Relaxed structures: MnCo4Ga3

In MnCo4Ga3, one Ga atom in 12 (14-fold site) was replaced by Al or Ge. All runs used one cell of 32 atoms, in which the atoms and the lattice relaxed.

Al substituting for Ga (14-fold site) in MnCo4Ga3 (R-3m), 1 in 12, spin-polarized, relaxed in PBEsol:
{"group": "R3m", "cell": {"a": 8.003, "c": 19.642}, "sites": [["Al", "3a", 0, 0, 0.7479], ["Co", "3a", 0, 0, 0.1257], ["Co", "3a", 0, 0, 0.3762], ["Co", "3a", 0, 0, 0.6247], ["Co", "3a", 0, 0, 0.8751], ["Co", "9b", 0, 0.5, 0.6237], ["Co", "9b", 0.0004, 0.5002, 0.8744], ["Co", "9b", 0.0009, 0.5004, 0.1253], ["Co", "9b", 0.0009, 0.5005, 0.3759], ["Ga", "3a", 0, 0, 0.2534], ["Ga", "3a", 0, 0, 0.5004], ["Ga", "9b", 0.0004, 0.5002, 0.7465], ["Ga", "9b", 0.0005, 0.5003, 0.2533], ["Ga", "9b", 0.0017, 0.5008, 0.4996], ["Mn", "3a", 0, 0, 0.0002], ["Mn", "9b", 0.1669, 0.3338, 0.3334]]}

Ge substituting for Ga (14-fold site) in MnCo4Ga3 (R-3m), 1 in 12, spin-polarized, relaxed in PBEsol:
{"group": "R3m", "cell": {"a": 8.006, "c": 19.663}, "sites": [["Co", "3a", 0, 0, 0.1247], ["Co", "3a", 0, 0, 0.3727], ["Co", "3a", 0, 0, 0.6251], ["Co", "3a", 0, 0, 0.8762], ["Co", "9b", 0.0004, 0.5002, 0.1242], ["Co", "9b", 0.0032, 0.5016, 0.8765], ["Co", "9b", 0.1673, 0.3346, 0.7079], ["Co", "9b", 0.1687, 0.3375, 0.9584], ["Ga", "3a", 0, 0, 0.7534], ["Ga", "3a", 0, 0, 0.9998], ["Ga", "9b", 0.1667, 0.3333, 0.58], ["Ga", "9b", 0.1669, 0.3338, 0.0867], ["Ga", "9b", 0.1682, 0.3365, 0.3341], ["Ge", "3a", 0, 0, 0.2461], ["Mn", "3a", 0, 0, 0.4999], ["Mn", "9b", 0.0017, 0.5009, 0.4996]]}
